Relaxed structures: P63/mmc NiSb(10-11) on I4/mcm W2B(001)

4 cells of NiSb(10-11) on 3 of W2B(001), with [1-210] along [1-10]; the film is strained by +0.1% and −4.0% in the plane and +1.9% along its normal. The learned potential PET-MAD placed the film on the substrate, for up to three pairs of terminations. DFT then relaxed up to 6 Å on each side of the interface, with the rest of the substrate held and the rest of the film rigid, and the same atoms of each slab alone.

The interface (30 B, 40 Ni, 40 Sb and 60 W atoms), relaxed in r2SCAN+rVV10:
170
Lattice="5.5419 5.5419 0 -11.0838 5.5419 0 0 0 38.4" pbc="T T F"
B -2.769 2.767 6.805
B -11.082 5.542 6.808
B -5.54 5.542 6.808
B 0.002 5.542 6.808
B -8.311 8.309 6.805
B -2.769 8.309 6.805
W -0.953 1.816 7.524
W -4.586 3.723 7.525
W 0.956 3.723 7.525
W -7.355 4.586 7.522
W -1.814 4.586 7.522
W 3.728 4.586 7.522
W -9.263 6.495 7.526
W -3.721 6.495 7.526
W 1.82 6.495 7.526
W -6.495 7.358 7.524
W -0.953 7.358 7.524
W -4.586 9.265 7.525
B -2.769 2.768 8.733
B -5.541 5.54 8.732
B 0.001 5.54 8.732
B -8.311 8.309 8.733
B -2.769 8.309 8.733
B -5.541 11.082 8.732
W -1.82 0.947 9.883
W 0.951 1.821 9.884
W -6.491 3.721 9.881
W -0.949 3.721 9.881
W -3.721 4.591 9.884
W 1.821 4.591 9.884
W -7.362 6.489 9.883
W -1.82 6.489 9.883
W -4.591 7.363 9.884
W 0.951 7.363 9.884
W -6.491 9.263 9.881
W -3.721 10.133 9.884
B -2.769 2.769 11.105
B -11.082 5.541 11.107
B -5.54 5.541 11.107
B 0.002 5.541 11.107
B -8.311 8.31 11.105
B -2.77 8.31 11.105
W -0.932 1.837 12.261
W -4.606 3.709 12.273
W 0.938 3.694 12.261
W -7.37 4.587 12.278
W -1.845 4.609 12.276
W 3.705 4.598 12.258
W -9.238 6.47 12.278
W -3.712 6.489 12.282
W 1.843 6.479 12.256
W -6.474 7.37 12.28
W -0.949 7.387 12.275
W -4.591 9.235 12.28
B -11.069 5.537 13.426
B -0.01 5.537 13.423
B -2.77 2.783 13.462
B -5.545 5.54 13.46
B -8.311 8.293 13.457
B -2.77 8.316 13.502
W -1.815 0.937 14.606
W 1.825 4.591 14.605
W 0.906 7.394 14.582
W -6.473 9.249 14.615
W 0.95 1.808 14.693
W -6.488 3.731 14.711
W -0.93 3.707 14.668
W -3.725 4.606 14.689
W -7.366 6.472 14.69
W -1.821 6.483 14.683
W -4.594 7.347 14.712
W -3.72 10.145 14.684
B -2.79 2.799 15.818
B -11.067 5.535 15.937
B -0.024 5.563 15.856
B -8.314 8.291 15.898
B -2.759 8.296 15.91
B -5.523 5.523 15.991
W 1.803 6.52 16.834
W -1.081 1.738 16.933
W 1.034 3.84 16.935
W 3.751 4.544 16.938
W -7.4 4.601 17.025
W -1.805 4.578 17.003
W -6.487 7.395 17.002
W -4.609 9.236 17.001
W -4.561 3.66 17.067
W -9.302 6.528 17.118
W -3.673 6.464 17.06
W -0.918 7.354 17.058
Ni -5.543 5.531 18.507
Ni -2.77 8.309 18.548
Ni 0.027 2.74 18.772
Ni 2.749 5.55 18.845
Ni -6.678 9.431 19.274
Sb 1.059 7.238 19.424
Sb -7.211 7.046 19.611
Sb -4.297 9.968 19.619
Sb -1.578 4.332 19.746
Ni -4.082 4.119 19.798
Ni -1.36 6.835 19.808
Sb -6.639 3.866 20.027
Ni -9.636 6.85 19.987
Sb -3.917 6.667 20.059
Sb -1.065 0.997 20.204
Sb 1.764 3.823 20.206
Ni -2.707 2.648 21.317
Ni 0.112 5.464 21.32
Ni -5.483 8.233 21.293
Ni -8.195 5.411 21.371
Sb -4.259 4.245 22.504
Sb -1.487 7.017 22.503
Sb 1.291 1.464 22.586
Sb 4.085 4.212 22.575
Ni -1.257 1.21 22.781
Ni -6.774 3.994 22.771
Ni 1.547 4.015 22.782
Ni -4.02 6.78 22.769
Sb -0.988 3.748 22.989
Sb -6.529 6.528 23.008
Sb 1.757 6.547 22.996
Sb -3.766 9.289 23.005
Ni -2.576 5.326 24.21
Ni -8.118 8.097 24.21
Ni 0.195 8.097 24.21
Ni -5.347 10.868 24.21
Sb -1.377 1.356 25.412
Sb -6.919 4.127 25.412
Sb 1.394 4.127 25.412
Sb -4.148 6.898 25.412
Ni -1.135 3.885 25.648
Ni -6.677 6.655 25.648
Ni 1.636 6.655 25.648
Ni -3.906 9.426 25.648
Sb -3.664 3.643 25.884
Sb -9.206 6.414 25.884
Sb -0.893 6.414 25.884
Sb -6.435 9.185 25.884
Ni 0.298 2.453 27.068
Ni -5.244 5.224 27.068
Ni 3.069 5.224 27.068
Ni -2.473 7.995 27.068
Sb -1.272 4.019 28.311
Sb -6.814 6.79 28.311
Sb 1.499 6.79 28.311
Sb -4.042 9.561 28.311
Ni -3.813 3.792 28.512
Ni -9.355 6.563 28.512
Ni -1.042 6.563 28.512
Ni -6.584 9.334 28.512
Sb -0.791 0.772 28.711
Sb -6.333 3.543 28.711
Sb 1.98 3.543 28.711
Sb -3.562 6.314 28.711
Ni -2.386 2.359 29.942
Ni -7.927 5.13 29.942
Ni 0.385 5.13 29.942
Ni -5.157 7.901 29.942
Ni -0.887 0.856 31.176
Ni -6.429 3.626 31.176
Ni 1.884 3.626 31.176
Sb -3.958 3.926 31.193
Ni -3.658 6.397 31.176
Sb -9.499 6.697 31.193
Sb -1.187 6.697 31.193
Sb -6.728 9.468 31.193
Sb -0.638 3.381 31.665
Sb -6.18 6.152 31.665
Sb 2.133 6.152 31.665
Sb -3.409 8.923 31.665

The strained slab of P63/mmc NiSb(10-11) alone (40 Ni and 40 Sb atoms), relaxed in r2SCAN+rVV10:
80
Lattice="5.5419 5.5419 0 -11.0838 5.5419 0 0 0 25.92" pbc="T T F"
Ni -0.073 2.801 6.496
Ni -5.614 5.572 6.496
Ni 2.698 5.572 6.496
Ni -2.844 8.342 6.496
Sb -1.681 4.417 7.31
Sb -7.222 7.188 7.31
Sb 1.09 7.188 7.31
Sb -4.452 9.958 7.31
Sb -1.129 1.087 7.84
Sb -6.671 3.858 7.84
Sb 1.642 3.858 7.84
Ni -4.148 4.112 7.826
Sb -3.899 6.629 7.841
Ni -9.69 6.883 7.826
Ni -1.377 6.883 7.826
Ni -6.919 9.654 7.826
Ni -2.688 2.653 9.099
Ni -8.23 5.424 9.099
Ni 0.082 5.423 9.099
Ni -5.459 8.195 9.099
Sb 1.29 1.447 10.342
Sb -4.251 4.218 10.342
Sb 4.061 4.218 10.342
Sb -1.481 6.989 10.342
Ni -1.248 1.213 10.503
Ni -6.79 3.984 10.503
Ni 1.523 3.984 10.503
Ni -4.019 6.755 10.504
Sb -1.016 3.752 10.718
Sb -6.558 6.523 10.718
Sb 1.754 6.523 10.718
Sb -3.787 9.294 10.718
Ni -2.588 5.323 11.954
Ni -8.129 8.094 11.954
Ni 0.184 8.094 11.954
Ni -5.358 10.865 11.954
Sb -1.388 1.353 13.156
Sb -6.93 4.124 13.156
Sb 1.383 4.124 13.156
Sb -4.159 6.895 13.156
Ni -1.146 3.881 13.392
Ni -6.688 6.652 13.392
Ni 1.625 6.652 13.392
Ni -3.917 9.423 13.392
Sb -3.675 3.64 13.629
Sb -9.217 6.411 13.629
Sb -0.905 6.411 13.629
Sb -6.446 9.182 13.629
Ni 0.287 2.45 14.812
Ni -5.255 5.221 14.812
Ni 3.058 5.221 14.812
Ni -2.484 7.992 14.812
Sb -1.283 4.016 16.055
Sb -6.825 6.787 16.055
Sb 1.488 6.787 16.055
Sb -4.054 9.558 16.055
Ni -3.824 3.789 16.257
Ni -9.366 6.56 16.257
Ni -1.053 6.56 16.257
Ni -6.595 9.331 16.257
Sb -0.802 0.769 16.455
Sb -6.344 3.54 16.455
Sb 1.969 3.54 16.455
Sb -3.573 6.311 16.455
Ni -2.397 2.356 17.686
Ni -7.939 5.127 17.686
Ni 0.374 5.127 17.686
Ni -5.168 7.898 17.686
Ni -0.898 0.853 18.921
Ni -6.44 3.623 18.921
Ni 1.873 3.623 18.921
Sb -3.969 3.923 18.938
Ni -3.669 6.394 18.921
Sb -9.511 6.694 18.938
Sb -1.198 6.694 18.938
Sb -6.739 9.465 18.938
Sb -0.65 3.378 19.41
Sb -6.191 6.149 19.41
Sb 2.121 6.149 19.41
Sb -3.421 8.92 19.41

The interface (30 B, 40 Ni, 40 Sb and 60 W atoms), relaxed in r2SCAN+rVV10:
170
Lattice="5.5419 5.5419 0 -11.0838 5.5419 0 0 0 38.4" pbc="T T F"
B -2.769 2.767 6.672
B -11.082 5.542 6.675
B -5.54 5.542 6.675
B 0.002 5.542 6.675
B -8.311 8.309 6.672
B -2.769 8.309 6.672
W -0.953 1.816 7.391
W -4.586 3.723 7.393
W 0.956 3.723 7.393
W -7.355 4.586 7.39
W -1.814 4.586 7.39
W 3.728 4.586 7.39
W -9.263 6.495 7.393
W -3.721 6.495 7.393
W 1.82 6.495 7.393
W -6.495 7.358 7.391
W -0.953 7.358 7.391
W -4.586 9.265 7.393
B -2.769 2.768 8.6
B -5.541 5.54 8.6
B 0.001 5.54 8.6
B -8.311 8.309 8.6
B -2.769 8.309 8.6
B -5.541 11.082 8.6
W -6.491 3.721 9.748
W -0.949 3.721 9.748
W -6.491 9.263 9.748
W -1.82 0.947 9.751
W 0.951 1.821 9.751
W -3.721 4.591 9.751
W 1.821 4.591 9.751
W -7.362 6.489 9.751
W -1.82 6.489 9.751
W -4.591 7.363 9.751
W 0.951 7.363 9.751
W -3.721 10.133 9.751
B -2.769 2.769 10.972
B -11.082 5.541 10.975
B -5.54 5.541 10.975
B 0.002 5.541 10.975
B -8.311 8.31 10.972
B -2.77 8.31 10.972
W -0.936 1.838 12.134
W -4.606 3.706 12.134
W 0.937 3.701 12.133
W -7.376 4.601 12.137
W -1.838 4.602 12.139
W 3.707 4.601 12.121
W -9.241 6.477 12.136
W -3.705 6.48 12.13
W 1.843 6.474 12.123
W -6.478 7.375 12.131
W -0.938 7.376 12.134
W -4.599 9.246 12.134
B -2.775 2.778 13.334
B -11.074 5.541 13.329
B -5.539 5.539 13.327
B -0.009 5.545 13.319
B -8.313 8.303 13.342
B -2.769 8.31 13.333
W -1.843 0.933 14.493
W 0.939 1.828 14.544
W -6.479 3.703 14.546
W -0.942 3.713 14.536
W -3.707 4.615 14.54
W 1.83 4.616 14.493
W -7.367 6.467 14.54
W -1.843 6.472 14.54
W -4.614 7.385 14.521
W 0.928 7.383 14.5
W -6.466 9.233 14.489
W -3.7 10.14 14.544
B -2.775 2.778 15.709
B -0.015 5.543 15.715
B -8.295 8.297 15.675
B -5.53 11.065 15.685
B -5.557 5.547 15.787
B -2.779 8.325 15.796
W -0.982 1.782 16.827
W 0.993 3.753 16.826
W 3.72 4.585 16.774
W -3.76 6.524 16.842
W 1.772 6.532 16.846
W -4.555 3.726 16.885
W -7.344 4.576 16.907
W -9.27 6.498 16.938
W -0.956 7.32 16.888
W -6.515 7.382 16.938
W -4.612 9.289 16.941
W -1.786 4.549 16.992
Ni -5.554 5.574 18.79
Ni -2.809 8.317 18.787
Sb 2.686 2.921 18.859
Sb 5.378 5.621 18.859
Sb -2.707 2.626 19.006
Sb 0.131 5.472 19.004
Ni -0.104 2.868 19.063
Ni 2.729 5.568 19.084
Sb -5.911 3.135 19.193
Sb -2.996 5.76 19.248
Sb -8.061 5.275 19.439
Sb -5.247 8.007 19.399
Ni -9.663 6.874 20.519
Ni -6.889 9.64 20.625
Ni -4.163 4.095 20.705
Ni -1.334 6.927 20.707
Sb -0.161 2.925 21.688
Sb 2.604 5.7 21.724
Sb -5.704 5.692 21.861
Sb -2.931 8.463 21.862
Ni -2.675 2.672 22.037
Ni -8.231 5.449 22.044
Ni 0.091 5.438 22.038
Ni -5.447 8.209 22.048
Sb -2.409 5.172 22.348
Sb -7.995 7.972 22.293
Sb -5.215 10.754 22.292
Sb 0.358 7.946 22.358
Ni -1.247 1.25 23.443
Ni 1.512 4.008 23.444
Ni -6.795 4.013 23.507
Ni -4.012 6.774 23.501
Sb -2.83 2.811 24.687
Sb -8.372 5.582 24.687
Sb -0.059 5.582 24.687
Sb -5.601 8.352 24.687
Ni -2.588 5.339 24.923
Ni -8.13 8.11 24.923
Ni 0.183 8.11 24.923
Ni -5.359 10.881 24.923
Sb 0.424 2.327 25.159
Sb -5.117 5.098 25.159
Sb 3.195 5.098 25.159
Sb -2.347 7.869 25.159
Ni -1.146 3.898 26.363
Ni -6.688 6.669 26.363
Ni 1.625 6.669 26.363
Ni -3.917 9.44 26.363
Sb -2.722 5.471 27.571
Sb -8.264 8.242 27.571
Sb 0.049 8.242 27.571
Sb -5.493 11.013 27.571
Ni 0.291 2.462 27.793
Ni -5.251 5.233 27.793
Ni 3.062 5.233 27.793
Ni -2.48 8.004 27.793
Sb -2.248 2.23 27.981
Sb -7.79 5.001 27.981
Sb 0.523 5.001 27.981
Sb -5.019 7.772 27.981
Ni -3.826 3.8 29.211
Ni -9.368 6.571 29.211
Ni -1.056 6.571 29.211
Ni -6.597 9.341 29.211
Sb 0.145 2.602 30.445
Sb -5.397 5.373 30.445
Sb 2.916 5.373 30.445
Sb -2.626 8.144 30.445
Ni -2.376 2.353 30.512
Ni -7.918 5.124 30.512
Ni 0.395 5.124 30.512
Ni -5.147 7.895 30.512
Sb -2.066 4.817 30.991
Sb -7.608 7.588 30.991
Sb 0.705 7.588 30.991
Sb -4.837 10.359 30.991
Ni -0.896 0.874 31.808
Ni -6.438 3.645 31.808
Ni 1.875 3.645 31.808
Ni -3.667 6.416 31.808

The strained slab of P63/mmc NiSb(10-11) alone (40 Ni and 40 Sb atoms), relaxed in r2SCAN+rVV10:
80
Lattice="5.5419 5.5419 0 -11.0838 5.5419 0 0 0 25.92" pbc="T T F"
Sb -0.392 0.376 6.527
Sb -5.934 3.147 6.527
Sb 2.379 3.147 6.527
Sb -3.163 5.918 6.527
Sb -2.575 2.574 6.97
Ni -0.114 2.883 7.025
Sb -8.117 5.345 6.97
Sb 0.196 5.345 6.97
Ni -5.656 5.654 7.025
Ni 2.657 5.654 7.025
Sb -5.346 8.116 6.97
Ni -2.885 8.425 7.025
Ni -4.146 4.121 8.207
Ni -9.688 6.892 8.207
Ni -1.375 6.892 8.207
Ni -6.917 9.663 8.207
Sb -0.173 2.917 9.491
Sb -5.714 5.688 9.491
Sb 2.598 5.688 9.491
Sb -2.944 8.459 9.491
Ni -2.698 2.671 9.647
Ni -8.24 5.442 9.647
Ni 0.073 5.442 9.647
Ni -5.469 8.213 9.647
Sb -2.471 5.215 9.837
Sb -8.013 7.986 9.837
Sb 0.3 7.986 9.837
Sb -5.242 10.757 9.837
Ni -1.255 1.232 11.12
Ni -6.797 4.002 11.12
Ni 1.516 4.003 11.12
Ni -4.026 6.773 11.12
Sb -2.841 2.811 12.291
Sb -8.383 5.582 12.291
Sb -0.071 5.582 12.291
Sb -5.612 8.353 12.291
Ni -2.599 5.34 12.527
Ni -8.141 8.111 12.527
Ni 0.172 8.111 12.527
Ni -5.37 10.882 12.527
Sb 0.413 2.328 12.763
Sb -5.129 5.099 12.763
Sb 3.184 5.099 12.763
Sb -2.358 7.87 12.763
Ni -1.158 3.899 13.967
Ni -6.7 6.67 13.967
Ni 1.613 6.67 13.967
Ni -3.929 9.441 13.967
Sb -2.734 5.472 15.174
Sb -8.275 8.243 15.174
Sb 0.037 8.243 15.174
Sb -5.505 11.014 15.174
Ni 0.279 2.463 15.397
Ni -5.263 5.234 15.397
Ni 3.05 5.234 15.397
Ni -2.492 8.005 15.397
Sb -2.259 2.231 15.585
Sb -7.801 5.002 15.585
Sb 0.511 5.002 15.585
Sb -5.03 7.773 15.585
Ni -3.838 3.8 16.814
Ni -9.38 6.571 16.814
Ni -1.067 6.571 16.814
Ni -6.609 9.342 16.814
Sb 0.133 2.603 18.049
Sb -5.408 5.374 18.049
Sb 2.904 5.374 18.049
Sb -2.638 8.145 18.049
Ni -2.388 2.354 18.116
Ni -7.929 5.125 18.116
Ni 0.383 5.125 18.116
Ni -5.159 7.896 18.116
Sb -2.077 4.818 18.595
Sb -7.619 7.589 18.595
Sb 0.694 7.589 18.595
Sb -4.848 10.36 18.595
Ni -0.907 0.875 19.411
Ni -6.449 3.646 19.411
Ni 1.864 3.646 19.411
Ni -3.678 6.417 19.411

The interface (30 B, 40 Ni, 40 Sb and 60 W atoms), relaxed in r2SCAN+rVV10:
170
Lattice="5.5419 5.5419 0 -11.0838 5.5419 0 0 0 38.4" pbc="T T F"
B -2.771 2.765 6.661
B -8.313 8.307 6.661
B -2.771 8.307 6.661
W -0.973 1.786 7.425
W -4.568 3.752 7.422
W 0.974 3.752 7.422
W -7.324 4.561 7.421
W -1.782 4.561 7.421
W 3.76 4.561 7.421
W -9.293 6.514 7.426
W -3.751 6.514 7.426
W 1.791 6.514 7.426
W -6.515 7.328 7.425
W -0.973 7.328 7.425
W -4.568 9.294 7.422
B -2.771 2.768 8.555
B -5.541 5.54 8.602
B 0.001 5.54 8.602
B -8.313 8.31 8.555
B -2.771 8.31 8.555
B -5.541 11.082 8.602
W -1.823 0.954 9.759
W 0.958 1.822 9.76
W -6.5 3.719 9.757
W -0.958 3.719 9.757
W -3.72 4.582 9.758
W 1.822 4.582 9.758
W -7.365 6.496 9.759
W -1.823 6.496 9.759
W -4.584 7.364 9.76
W 0.958 7.364 9.76
W -6.5 9.261 9.757
W -3.72 10.124 9.758
B -2.769 2.769 11.015
B -5.54 5.54 10.97
B 0.001 5.54 10.97
B -8.311 8.311 11.015
B -2.769 8.311 11.015
B -5.541 11.082 10.97
W -0.943 1.828 12.148
W -4.599 3.714 12.148
W 0.943 3.714 12.148
W -7.37 4.599 12.148
W -1.828 4.599 12.148
W 3.714 4.599 12.148
W -9.256 6.485 12.148
W -3.714 6.485 12.148
W 1.828 6.485 12.148
W -6.485 7.37 12.148
W -0.943 7.37 12.148
W -4.599 9.256 12.148
B -2.772 2.769 13.29
B 2.774 2.776 13.276
B -2.777 8.311 13.279
B -5.543 11.077 13.345
B -5.531 5.541 13.36
B -0.012 5.542 13.385
W -1.836 0.935 14.542
W 0.937 1.842 14.494
W -6.482 3.692 14.516
W -3.689 4.591 14.543
W 1.825 4.582 14.536
W -7.376 6.493 14.487
W 0.955 7.384 14.546
W -6.496 9.246 14.54
W -3.708 10.136 14.526
W -0.975 3.69 14.555
W -1.856 6.508 14.553
W -4.57 7.377 14.574
B -0.026 5.53 15.646
B 2.727 2.803 15.735
B 5.523 5.532 15.711
B -5.503 5.566 15.697
B -2.797 2.732 15.834
B -2.724 8.297 15.844
W -7.305 4.662 16.793
W -6.574 7.317 16.827
W -4.571 9.306 16.848
W -0.893 1.811 16.861
W -4.633 3.757 16.903
W -1.852 4.594 16.916
W 1.81 6.38 16.874
W -9.307 6.512 16.866
W 0.903 3.767 16.961
W 3.73 4.561 16.993
W -3.791 6.497 17.044
W -0.921 7.268 16.965
B 2.705 2.771 17.633
B -2.742 8.4 17.716
B -2.791 2.712 17.767
Ni -0.082 5.398 18.623
Ni -8.7 4.934 18.807
Ni 0.962 7.651 18.813
Ni -5.592 8.203 18.814
Ni -2.038 1.137 18.972
Ni -6.736 3.485 18.964
Sb 0.651 1.205 19.485
Sb -4.56 4.364 19.699
Sb -1.89 6.766 19.688
Sb 3.768 4.178 19.818
Sb -1.363 3.557 19.903
Ni 1.167 3.651 19.923
Sb -6.934 6.331 20.048
Ni -4.347 6.701 20.183
Sb 1.516 6.093 20.515
Sb -4.036 9.125 20.575
Ni -0.149 7.969 21.282
Ni -2.854 5.063 21.412
Ni -8.4 7.957 21.396
Ni -5.696 10.754 21.489
Sb -1.695 1.192 22.739
Sb -7.193 3.925 22.678
Sb 1.053 3.885 22.68
Sb -4.462 6.687 22.734
Ni -7.003 6.456 22.832
Ni -1.471 3.711 22.93
Ni 1.281 6.472 22.974
Ni -4.22 9.292 23.037
Sb -4.005 3.453 23.09
Sb -1.23 6.249 23.067
Sb -9.516 6.279 23.116
Sb -6.757 8.997 23.125
Ni -0.014 2.252 24.361
Ni -5.556 5.023 24.361
Ni 2.757 5.023 24.361
Ni -2.785 7.794 24.361
Sb -1.585 3.823 25.563
Sb -7.127 6.594 25.563
Sb 1.186 6.594 25.563
Sb -4.356 9.365 25.563
Ni -4.114 3.581 25.799
Ni -9.656 6.352 25.799
Ni -1.343 6.352 25.799
Ni -6.885 9.123 25.799
Sb -1.102 0.569 26.035
Sb -6.643 3.34 26.035
Sb 1.669 3.34 26.035
Sb -3.873 6.111 26.035
Ni -2.682 2.149 27.219
Ni -8.224 4.92 27.219
Ni 0.089 4.92 27.219
Ni -5.453 7.691 27.219
Sb -4.251 3.715 28.462
Sb -9.793 6.486 28.462
Sb -1.48 6.486 28.462
Sb -7.022 9.257 28.462
Ni -1.25 0.718 28.663
Ni -6.792 3.489 28.663
Ni 1.521 3.489 28.663
Ni -4.021 6.259 28.663
Sb -0.999 3.239 28.862
Sb -6.541 6.01 28.862
Sb 1.771 6.01 28.862
Sb -3.771 8.781 28.862
Ni -2.594 4.826 30.093
Ni -8.136 7.597 30.093
Ni 0.177 7.597 30.093
Ni -5.365 10.368 30.093
Sb -1.395 0.851 31.344
Ni -1.095 3.323 31.327
Sb -6.937 3.622 31.344
Sb 1.376 3.622 31.344
Ni -6.637 6.094 31.327
Ni 1.676 6.094 31.327
Sb -4.166 6.393 31.344
Ni -3.866 8.865 31.327
Sb -3.618 3.078 31.816
Sb -9.159 5.848 31.816
Sb -0.847 5.848 31.816
Sb -6.389 8.619 31.816
